Relaxed crystal structures

MgTi4N5 (I4/m), relaxed in r2SCAN:
{"group": "I4/m", "cell": {"a": 6.704, "c": 4.225}, "sites": [["Mg", "2a", 0, 0, 0], ["Ti", "8h", 0.2006, 0.396, 0], ["N", "2b", 0, 0, 0.5], ["N", "8h", 0.0982, 0.6966, 0]]}

MgHf5N6 (C2/m), relaxed in r2SCAN:
{"group": "C2/m", "cell": {"a": 5.507, "b": 9.549, "c": 5.511, "beta": 109.57}, "sites": [["Mg", "2a", 0, 0, 0], ["Hf", "2d", 0, 0.5, 0.5], ["Hf", "4g", 0, 0.3342, 0], ["Hf", "4h", 0, 0.1628, 0.5], ["N", "4i", 0.2468, 0, 0.7559], ["N", "8j", 0.2481, 0.1651, 0.2501]]}

MgHf5N6 (C2/m), relaxed in PBEsol:
{"group": "C2/m", "cell": {"a": 5.481, "b": 9.505, "c": 5.485, "beta": 109.56}, "sites": [["Mg", "2a", 0, 0, 0], ["Hf", "2d", 0, 0.5, 0.5], ["Hf", "4g", 0, 0.3341, 0], ["Hf", "4h", 0, 0.1632, 0.5], ["N", "4i", 0.247, 0, 0.7554], ["N", "8j", 0.2483, 0.1651, 0.2503]]}
